Relaxed structures from a DFT study of the aqueous equilibrium [Co(H2O2)(O2)(H2O)4]⁺ ⇌ [Co(HO2)(O2)(H2O)4] + H⁺; ligand, in any protonation state: peroxide

They can include metastable forms and fragments. Learned potentials proposed many of the starting structures.

A dissolved species (1 Co, 10 H and 8 O atoms, charge +1, singlet), relaxed in B3LYP-D4 in a continuum of water:
19
pbc="F F F"
Co 0.146 -0.081 0.074
O -0.916 1.929 1.605
O -0.134 0.737 1.719
O -2.101 -0.66 -1.365
O -1.67 -0.441 -0.017
O 0.515 -0.967 -1.666
O 0.4 -1.78 0.989
O -0.125 1.581 -0.876
O 2.096 0.32 0.24
H -1.835 1.608 1.678
H -2.36 0.229 -1.672
H -0.385 -1.118 -2.03
H 0.919 -1.847 -1.572
H 0.742 -1.686 1.896
H -0.47 -2.211 1.079
H 0.716 1.989 -1.151
H -0.508 2.173 -0.188
H 2.677 -0.453 0.133
H 2.293 0.679 1.123

A dissolved species (1 Co, 10 H and 8 O atoms, charge +1, singlet), relaxed in B3LYP-D4 in a continuum of water:
19
pbc="F F F"
Co -0.257 -0.103 -0.181
O 0.18 1.749 1.793
O -0.389 0.45 1.586
O -0.661 -1.827 0.387
O 0.407 -2.417 1.136
O -2.18 0.152 -0.371
O 1.64 -0.434 -0.043
O -0.238 -0.744 -2.077
O 0.052 1.742 -0.84
H 1.688 -1.234 0.532
H -2.39 0.877 -0.986
H -0.436 -1.698 -2.084
H 0.261 2.24 -0.019
H 1.081 1.557 2.113
H 0.194 -2.186 2.06
H 2.126 0.272 0.418
H 0.638 -0.663 -2.492
H -2.539 0.429 0.492
H 0.824 1.837 -1.424

A dissolved species (1 Co, 10 H and 8 O atoms, charge +1, singlet), relaxed in B3LYP-D4 in a continuum of water:
19
pbc="F F F"
Co 0.121 0.188 0.014
O 2.132 -0.952 -1.472
O 1.391 0.266 -1.344
O -2.234 -1.081 -0.582
O -0.881 -0.965 -1.04
O 1.018 -1.298 0.865
O -1.243 0.253 1.452
O -0.695 1.739 -0.831
O 1.237 1.456 1.095
H 0.419 -2.057 0.98
H -0.961 -0.146 2.292
H 1.566 1.058 1.919
H -1.136 1.488 -1.662
H 1.635 -1.456 -2.144
H -2.716 -0.43 -1.125
H 2.034 1.677 0.581
H -1.97 -0.308 1.101
H -1.387 2.142 -0.276
H 1.67 -1.575 0.176

A dissolved species (1 Co, 10 H and 8 O atoms, charge +1, singlet), relaxed in B3LYP-D4 in a continuum of water:
19
pbc="F F F"
Co 0.075 0.186 0.118
O -1.243 -0.696 2.361
O 0.001 -0.12 1.952
O 0.553 -1.994 -1.478
O 0.152 -1.651 -0.145
O -1.852 0.167 -0.029
O 0.272 0.591 -1.814
O 0.018 2.159 0.471
O 2.006 0.272 0.34
H -1.074 -1.657 2.332
H 1.513 -2.146 -1.396
H -2.128 -0.219 0.837
H -2.155 -0.46 -0.71
H -0.499 1.023 -2.22
H 0.346 -0.301 -2.224
H -0.784 2.579 0.115
H -0.029 2.295 1.434
H 2.463 0.587 -0.461
H 2.366 -0.615 0.517

A dissolved species (1 Co, 10 H and 8 O atoms, charge +1, singlet), relaxed in B3LYP-D4 in a continuum of water:
19
pbc="F F F"
Co -0.067 0.026 -0.081
O -0.059 2.736 -0.45
O -0.837 1.577 -0.762
O -1.281 -2.206 -1.089
O -1.029 -0.837 -1.419
O 0.617 -1.678 0.678
O 1.036 1.022 1.239
O -1.58 -0.13 1.127
O 1.408 0.197 -1.333
H 2.269 -0.088 -0.978
H 0.878 1.961 0.998
H 0.119 -2.361 0.177
H -1.337 -0.268 2.06
H -2.141 -2.177 -0.629
H 0.543 2.821 -1.213
H 0.758 0.922 2.165
H -2.09 0.7 1.101
H 1.561 -1.848 0.516
H 1.234 -0.371 -2.105

A dissolved species (1 Co, 10 H and 8 O atoms, charge +1, singlet), relaxed in B3LYP-D4 in a continuum of water:
19
pbc="F F F"
Co -0.119 0.025 -0.03
O -0.29 2.605 -0.922
O -0.632 1.271 -1.312
O -1.218 -2.43 -0.538
O -1.448 -1.039 -0.783
O 0.368 -1.375 1.294
O 1.199 1.261 0.8
O -1.444 0.734 1.201
O 1.172 -0.678 -1.301
H 2.086 -0.718 -0.968
H 1.025 2.108 0.334
H -0.043 -2.183 0.914
H -2.294 0.292 1.022
H -0.696 -2.717 -1.31
H -1.084 2.917 -0.448
H 2.132 1.042 0.633
H -1.231 0.525 2.129
H 1.321 -1.556 1.358
H 1.195 -0.083 -2.073

A dissolved species (1 Co, 10 H and 8 O atoms, charge +1, singlet), relaxed in B3LYP-D4 in a continuum of water:
19
pbc="F F F"
Co -0.029 -0.115 -0.139
O -0.702 2.393 -1.02
O -0.069 1.189 -1.466
O 1.826 -2.077 -0.648
O 1.259 -0.9 -1.235
O -1.352 0.831 1
O -1.41 -1.089 -1.111
O 1.389 0.787 0.822
O -0.03 -1.606 1.177
H 0.042 2.944 -0.713
H 2.663 -1.757 -0.261
H -2.198 0.371 1.13
H -1.546 1.65 0.492
H -2.224 -1.244 -0.6
H -1.676 -0.557 -1.882
H 2.046 1.149 0.201
H 1.075 1.543 1.349
H 0.69 -2.185 0.838
H 0.247 -1.328 2.067

A dissolved species (1 Co, 10 H and 8 O atoms, charge +1, singlet), relaxed in B3LYP-D4 in a continuum of water:
19
pbc="F F F"
Co 0.053 -0.051 0.216
O 0.81 1.948 1.918
O 0.484 0.555 1.922
O -0.487 -2.687 0.701
O -0.94 -1.379 1.059
O 1.112 1.394 -0.637
O 1.629 -1.182 0.232
O -1.546 1.062 0.24
O -0.43 -0.791 -1.585
H -0.049 2.387 2.065
H -0.966 -2.884 -0.126
H 1.226 2.043 0.092
H 0.65 1.862 -1.353
H 1.261 -2.092 0.313
H 2.127 -1.157 -0.604
H -2.341 0.517 0.378
H -1.699 1.55 -0.589
H -1.185 -0.345 -2.006
H 0.293 -0.748 -2.235

A dissolved species (1 Co, 10 H and 8 O atoms, charge +1, quintet), relaxed in B3LYP-D4 in a continuum of water:
19
pbc="F F F"
Co -0.141 -0.141 -0.203
O 1.552 0.028 2.366
O 1.332 -0.812 1.219
O -0.566 -2.458 1.502
O -1.193 -1.769 0.568
O -0.739 1.186 1.374
O 1.11 1.392 -0.938
O -1.766 0.384 -1.412
O 0.611 -1.457 -1.692
H 0.783 0.641 2.314
H 0.76 -1.586 1.563
H -1.563 0.955 1.835
H -0.806 2.133 1.166
H 0.886 1.745 -1.815
H 1.235 2.167 -0.367
H -1.948 -0.2 -2.166
H -1.773 1.288 -1.768
H 1.402 -1.147 -2.163
H 0.827 -2.351 -1.381

A dissolved species (1 Co, 10 H and 8 O atoms, charge +1, quintet), relaxed in B3LYP-D4 in a continuum of water:
19
pbc="F F F"
Co 0.266 0.091 0.113
O 1.783 -0.995 -2.132
O 1.927 -0.127 -1.15
O -1.469 -0.624 -2.305
O -0.586 -1.257 -1.358
O 0.995 -1.587 1.193
O -1.446 0.001 1.359
O -0.641 1.64 -1.008
O 1.303 1.478 1.3
H 1.835 -1.953 0.87
H -2.169 0.61 1.137
H 2.061 1.144 1.807
H -1.219 1.179 -1.65
H 0.292 -1.351 -1.886
H -2.296 -1.12 -2.166
H 0.776 2 1.927
H -1.305 0.097 2.315
H -1.218 2.246 -0.516
H 1.111 -1.471 2.15

A dissolved species (1 Co, 10 H and 8 O atoms, charge +1, quintet), relaxed in B3LYP-D4 in a continuum of water:
19
pbc="F F F"
Co -0.337 -0.096 -0.224
O 1.009 0.175 2.507
O 1.108 -0.613 1.305
O -0.548 -2.491 1.423
O -1.242 -1.832 0.517
O -1.161 1.233 1.203
O 0.787 1.535 -0.99
O -1.944 0.233 -1.528
O 0.611 -1.39 -1.628
H 1.931 0.467 2.633
H 0.629 -1.488 1.559
H -1.244 2.155 0.91
H -0.521 1.245 1.942
H 1.374 1.351 -1.742
H 1.33 2.016 -0.345
H -2.014 -0.361 -2.293
H -2.05 1.132 -1.88
H 1.378 -1.029 -2.101
H 0.905 -2.243 -1.267

A dissolved species (1 Co, 10 H and 8 O atoms, charge +1, quintet), relaxed in B3LYP-D4 in a continuum of water:
19
pbc="F F F"
Co -0.371 -0.155 -0.116
O 0.113 -2.346 1.747
O -0.746 -1.996 0.809
O 2.595 -0.665 0.433
O 1.398 -0.282 1.137
O 0.06 1.807 -0.805
O -1.51 0.676 1.486
O -2.095 -0.329 -1.296
O 0.849 -0.914 -1.665
H 1.101 -1.16 1.586
H 3.204 0.061 0.663
H 0.999 2.057 -0.815
H -0.401 2.54 -0.365
H -1.311 0.315 2.365
H -1.475 1.641 1.587
H -2.111 0.169 -2.129
H -2.939 -0.139 -0.856
H 0.883 -0.374 -2.471
H 1.757 -0.904 -1.297

A dissolved species (1 Co, 8 H and 7 O atoms, charge +1, quintet), relaxed in B3LYP-D4 in a continuum of water:
16
pbc="F F F"
Co -0.348 -0.32 -0.252
O 1.346 0.096 1.145
O 2.337 0.99 0.606
O 1.667 -2.301 0.388
O 0.577 -2.135 -0.326
O -1.829 -0.783 -1.605
O 0.528 1.133 -1.381
O -1.476 -0.011 1.416
H 1.76 -0.823 1.02
H 2.49 1.596 1.355
H -2.406 -1.537 -1.398
H -2.422 -0.063 -1.877
H 1.286 1.508 -0.882
H -0.018 1.877 -1.685
H -2.394 0.291 1.314
H -1.098 0.483 2.163

A dissolved species (1 Co, 10 H and 8 O atoms, charge +1, quintet), relaxed in B3LYP-D4 in a continuum of water:
19
pbc="F F F"
Co 0.117 -0.231 -0.333
O -1.38 1.02 0.607
O -2.026 0.42 1.747
O -1.434 -0.472 -1.719
O -2.514 0.249 -1.491
O -0.523 -1.755 0.986
O 1.636 0.254 1.074
O 0.756 1.385 -1.568
O 1.352 -1.564 -1.377
H 1.451 1.956 -1.204
H -1.116 -1.311 1.626
H 1.738 -1.232 -2.204
H 1.327 0.47 1.969
H -2.066 0.887 -0.149
H -1.887 1.097 2.434
H 2.088 -1.955 -0.879
H 2.251 0.966 0.831
H 0.053 1.986 -1.865
H 0.176 -2.171 1.515

A dissolved species (1 Co, 10 H and 8 O atoms, charge +1, quintet), relaxed in B3LYP-D4 in a continuum of water:
19
pbc="F F F"
Co -0.141 0.147 0.223
O 0.821 2.633 1.351
O 0.659 1.37 1.696
O -0.24 -2.096 -1.912
O -1.093 -1.116 -1.296
O -0.125 1.876 -0.954
O -2.07 0.621 0.964
O 1.665 -0.525 -0.768
O 0.053 -1.505 1.485
H 0.652 -1.722 -1.71
H -1.431 -0.6 -2.054
H 0.474 1.885 -1.718
H 0.268 2.489 -0.269
H -2.741 -0.074 0.869
H -2.093 0.878 1.9
H 2.35 -0.908 -0.194
H 2.115 0.146 -1.308
H 0.155 -1.331 2.435
H 0.723 -2.172 1.26

A dissolved species with 12 outer waters (1 Co, 34 H and 20 O atoms, charge +1, quintet), relaxed in B3LYP-D4 in a continuum of water:
55
pbc="F F F"
Co -0.029 -0.653 1.08
O 1.214 -0.298 3.842
O 1.073 -1.303 2.823
O -1.023 -2.694 2.916
O -1.348 -2.136 1.765
O -0.751 0.852 2.413
O 1.429 0.81 0.427
O -1.341 -0.155 -0.453
O 1.042 -2.088 -0.057
H 0.5 0.34 3.579
H 0.337 -1.936 3.15
H -1.719 0.763 2.646
H -0.627 1.747 2.02
H 1.051 1.712 0.562
H 2.23 0.765 1.005
H -1.228 -0.704 -1.27
H -1.285 0.791 -0.77
H 1.309 -1.639 -0.885
H 0.484 -2.852 -0.361
O 3.431 0.474 2.238
H 4.057 1.169 2.49
H 2.836 0.346 3.006
O 1.669 -0.173 -2.145
H 2.62 -0.433 -2.228
H 1.621 0.311 -1.287
O -0.085 3.02 0.886
H -0.581 2.957 0.03
H 0.152 3.95 1.014
O -0.709 -1.516 -2.722
H 0.177 -1.088 -2.716
H -1.125 -1.267 -3.56
O 4.258 -1.043 -1.968
H 4.186 -1.298 -1.013
H 4.937 -0.352 -1.996
O 0.259 1.784 -3.556
H 0.841 2.499 -3.854
H 0.858 1.114 -3.152
O 3.819 -1.831 0.644
H 3.782 -1.049 1.234
H 2.881 -2.082 0.527
O -3.35 0.519 2.904
H -3.694 0.404 1.985
H -3.801 1.304 3.25
O -1.321 2.343 -1.386
H -0.825 2.243 -2.235
H -2.284 2.439 -1.585
O -0.633 -3.842 -1.222
H -0.744 -3.156 -1.919
H -0.233 -4.602 -1.671
O -3.984 0.164 0.247
H -3.069 -0.1 -0.017
H -4.546 -0.599 0.043
O -4.06 2.366 -1.481
H -4.499 2.131 -2.313
H -4.157 1.572 -0.906

A dissolved species (1 Co, 9 H and 8 O atoms, singlet), relaxed in B3LYP-D4 in a continuum of water:
18
pbc="F F F"
Co 0.099 -0.249 0.206
O 0.659 0.745 1.727
O 1.071 2.081 1.361
O -0.954 -1.302 1.332
O -2.204 -1.554 0.644
O 1.259 0.876 -0.951
O 1.591 -1.475 0.519
O -1.418 0.945 -0.04
O -0.431 -1.386 -1.237
H -0.641 -0.85 -2.017
H 2.45 -1.018 0.497
H 1.388 1.673 -0.384
H -2.193 0.366 0.134
H 0.25 2.601 1.434
H -1.515 1.241 -0.962
H 1.602 -2.095 -0.233
H -1.846 -1.778 -0.26
H 0.83 1.18 -1.768

A dissolved species (1 Co, 7 H and 7 O atoms, singlet), relaxed in B3LYP-D4 in a continuum of water:
15
pbc="F F F"
Co 0.036 0.271 -0.387
O -2.376 0.361 0.887
O -1.325 1.239 0.435
O -0.886 0.164 -1.986
O -0.062 1.325 -1.908
O 1.613 -0.708 -1.151
O -0.354 -1.332 0.745
O 1.304 1.068 0.952
H 1.828 -0.334 -2.023
H 1.961 0.443 1.302
H -1.243 -1.108 1.1
H 0.229 -1.425 1.517
H 0.814 1.397 1.725
H 1.42 -1.646 -1.317
H -2.958 0.285 0.109

A dissolved species (1 Co, 9 H and 8 O atoms, singlet), relaxed in B3LYP-D4 in a continuum of water:
18
pbc="F F F"
Co 0.166 -0.064 0.062
O -1.905 -0.968 1.408
O -1.607 0.17 0.552
O 0.65 1.682 0.489
O -0.096 2.638 -0.283
O 2.105 -0.421 -0.414
O -0.322 -1.974 -0.279
O 0.465 -0.595 1.912
O -0.213 0.466 -1.776
H -0.915 2.76 0.233
H 2.558 0.422 -0.585
H 2.211 -0.941 -1.228
H -0.659 -2.134 -1.175
H -1.13 -1.938 0.34
H -0.546 -0.838 2.05
H 0.649 0.186 2.462
H -0.348 1.438 -1.685
H -1.065 0.109 -2.083

A dissolved species (1 Co, 7 H and 7 O atoms, singlet), relaxed in B3LYP-D4 in a continuum of water:
15
pbc="F F F"
Co -0.054 0.167 -0.593
O -2.301 -0.155 0.966
O -1.806 0.632 -0.139
O -0.477 0.097 -2.394
O -0.12 1.41 -1.967
O 1.843 -0.314 -1.024
O -0.259 -1.641 0.238
O 0.638 1.004 1.1
H 2.447 0.437 -0.901
H 0.884 0.36 1.786
H -1.057 -1.518 0.799
H 0.463 -1.895 0.837
H -0.032 1.575 1.513
H 1.905 -0.538 -1.969
H -2.074 0.378 1.749

A dissolved species (1 Co, 9 H and 8 O atoms, singlet), relaxed in B3LYP-D4 in a continuum of water:
18
pbc="F F F"
Co -0.289 0.203 -0.082
O 1.057 1.672 1.837
O -0.111 0.835 1.669
O -1.517 -2.144 0.68
O -1.794 -0.734 0.531
O -0.569 -0.577 -1.907
O -1.42 1.604 -0.55
O 0.944 -1.33 0.295
O 1.285 1.256 -0.746
H 1.702 1.07 2.25
H -1.826 -2.524 -0.162
H -1.314 -0.108 -2.321
H 0.184 -0.441 -2.507
H -1.696 2.017 0.281
H 0.289 -2.018 0.559
H 1.477 -1.158 1.089
H 2.027 0.684 -1.006
H 1.569 1.692 0.091

A dissolved species (1 Co, 7 H and 7 O atoms, singlet), relaxed in B3LYP-D4 in a continuum of water:
15
pbc="F F F"
Co -0.257 -0.226 -0.334
O -0.857 0.427 -1.956
O -1.139 -0.961 -1.79
O 2.237 0.488 -1.16
O 1.405 -0.684 -1.031
O -2.024 0.148 0.539
O 0.049 -1.61 1.09
O 0.557 1.245 0.751
H 1.996 0.843 -2.035
H -2.093 1.06 0.871
H -2.741 0.054 -0.111
H 0.999 -1.764 1.228
H -0.312 -1.376 1.962
H 1.426 1.364 0.308
H 0.754 0.993 1.669

A dissolved species (1 Co, 9 H and 8 O atoms, singlet), relaxed in B3LYP-D4 in a continuum of water:
18
pbc="F F F"
Co -0.248 0.299 -0.075
O 0.74 1.085 2.371
O -0.47 0.593 1.758
O -1.591 -2.093 0.317
O -1.831 -0.708 -0.03
O -0.035 -0.094 -2.028
O -1.305 1.773 -0.494
O 0.904 -1.285 0.347
O 1.398 1.44 -0.151
H 1.19 0.272 2.665
H -1.681 -2.553 -0.537
H -0.83 -0.572 -2.321
H -0.027 0.726 -2.552
H -1.592 2.135 0.358
H 1.425 -1.578 -0.42
H 0.212 -1.975 0.476
H 2.174 0.966 -0.494
H 1.568 1.568 0.81

A dissolved species (1 Co, 9 H and 8 O atoms, quintet), relaxed in B3LYP-D4 in a continuum of water:
18
pbc="F F F"
Co 0.082 0.263 0.216
O -1.728 0.832 0.677
O -2.644 -0.306 0.809
O 0.881 1.215 1.925
O 2.186 1.102 2.104
O -0.425 -0.765 -1.634
O 0.484 2.11 -0.897
O -0.338 -1.645 1.218
O 2.135 -0.258 -0.093
H -2.971 -0.434 -0.099
H -1.15 -1.403 -1.534
H -0.714 -0.165 -2.341
H 1.143 1.996 -1.601
H -0.301 2.463 -1.344
H -1.315 -1.538 1.181
H -0.142 -2.434 0.689
H 2.336 -1.204 -0.019
H 2.481 0.171 0.743

A dissolved species (1 Co, 7 H and 7 O atoms, quintet), relaxed in B3LYP-D4 in a continuum of water:
15
pbc="F F F"
Co -0.334 -0.143 0.176
O -1.016 0.29 -1.557
O -0.337 1.384 -2.25
O -1.861 -1.457 0.66
O -1.446 -2.686 0.919
O 0.959 -1.697 0.65
O 1.406 1.154 -0.235
O -0.668 1.146 1.759
H -0.101 0.979 -3.103
H 1.599 -1.998 -0.015
H 0.274 -2.413 0.759
H 2.227 0.662 -0.394
H 1.095 1.445 -1.123
H -1.587 1.331 2.016
H -0.212 2.003 1.738

A dissolved species (1 Co, 9 H and 8 O atoms, quintet), relaxed in B3LYP-D4 in a continuum of water:
18
pbc="F F F"
Co -0.005 0.28 0.196
O -1.876 0.51 0.697
O -2.664 -0.643 0.244
O 0.708 1.331 1.873
O 2.023 1.448 1.961
O -0.699 -0.721 -1.629
O 0.076 2.181 -0.871
O 0.1 -1.706 1.137
O 2.084 0.061 -0.229
H -3.524 -0.239 0.038
H -0.278 -1.578 -1.799
H -1.59 -0.935 -1.271
H 0.906 2.669 -0.743
H -0.02 2.093 -1.833
H -0.77 -2.135 1.111
H 0.699 -2.329 0.694
H 2.435 -0.84 -0.16
H 2.397 0.552 0.586

A dissolved species (1 Co, 9 H and 8 O atoms, quintet), relaxed in B3LYP-D4 in a continuum of water:
18
pbc="F F F"
Co -0.286 -0.031 0.2
O 0.3 0.951 1.781
O 1.723 1.274 1.613
O -1.539 -1.328 1.284
O -2.155 -2.26 0.576
O 0.907 1.358 -1.014
O 1.528 -1.275 0.361
O -2.053 1.202 -0.104
O -0.912 -1.231 -1.453
H -0.219 -1.781 -1.851
H 2.151 -0.693 0.832
H 1.511 1.649 -0.299
H -2.837 0.708 -0.392
H 1.871 1.946 2.299
H -1.939 1.905 -0.764
H 1.96 -1.478 -0.484
H -1.489 -1.847 -0.914
H 1.478 0.932 -1.672

A dissolved species with 12 outer waters (1 Co, 33 H and 20 O atoms, quintet), relaxed in B3LYP-D4 in a continuum of water:
54
pbc="F F F"
Co 0.246 -1.045 1.22
O -1.633 -0.647 1.629
O -2.574 -1.662 1.177
O 0.731 -0.632 3.25
O 1.981 -0.847 3.618
O -0.008 -1.475 -0.864
O 0.857 0.984 0.8
O -0.293 -3.171 1.549
O 2.329 -1.613 1.164
H -2.698 -1.425 0.227
H -0.933 -1.286 -1.165
H 0.598 -1.047 -1.526
H 1.62 0.956 0.171
H 0.146 1.542 0.392
H -1.253 -3.039 1.391
H 0.02 -3.715 0.801
H 2.5 -2.556 1.015
H 2.514 -1.433 2.132
O -2.086 1.649 -2.275
H -1.76 2.105 -1.453
H -2.818 2.19 -2.607
O 1.636 -0.554 -2.78
H 1.81 -1.445 -3.163
H 1.012 -0.068 -3.374
O 3.087 0.43 -0.672
H 2.655 0.11 -1.497
H 3.073 -0.351 -0.082
O -1.172 2.63 0.044
H -1.755 2.381 0.804
H -0.756 3.486 0.311
O -2.574 -0.895 -1.477
H -3.015 -1.391 -2.183
H -2.508 0.043 -1.793
O -2.505 1.699 2.236
H -2.289 0.738 1.996
H -3.463 1.742 2.368
O 1.31 2.914 2.777
H 1.29 2.206 2.094
H 0.65 2.589 3.433
O -0.615 1.595 4.326
H -0.189 0.743 4.083
H -1.353 1.685 3.682
O 0.658 -4.071 -1.118
H -0.082 -4.587 -1.475
H 0.334 -3.134 -1.087
O 0.108 4.79 1.173
H 0.807 5.222 0.659
H 0.585 4.186 1.8
O -0.227 0.88 -4.173
H 0.132 1.673 -4.599
H -0.872 1.217 -3.505
O 2.07 -3.213 -3.43
H 3.005 -3.464 -3.396
H 1.667 -3.619 -2.629
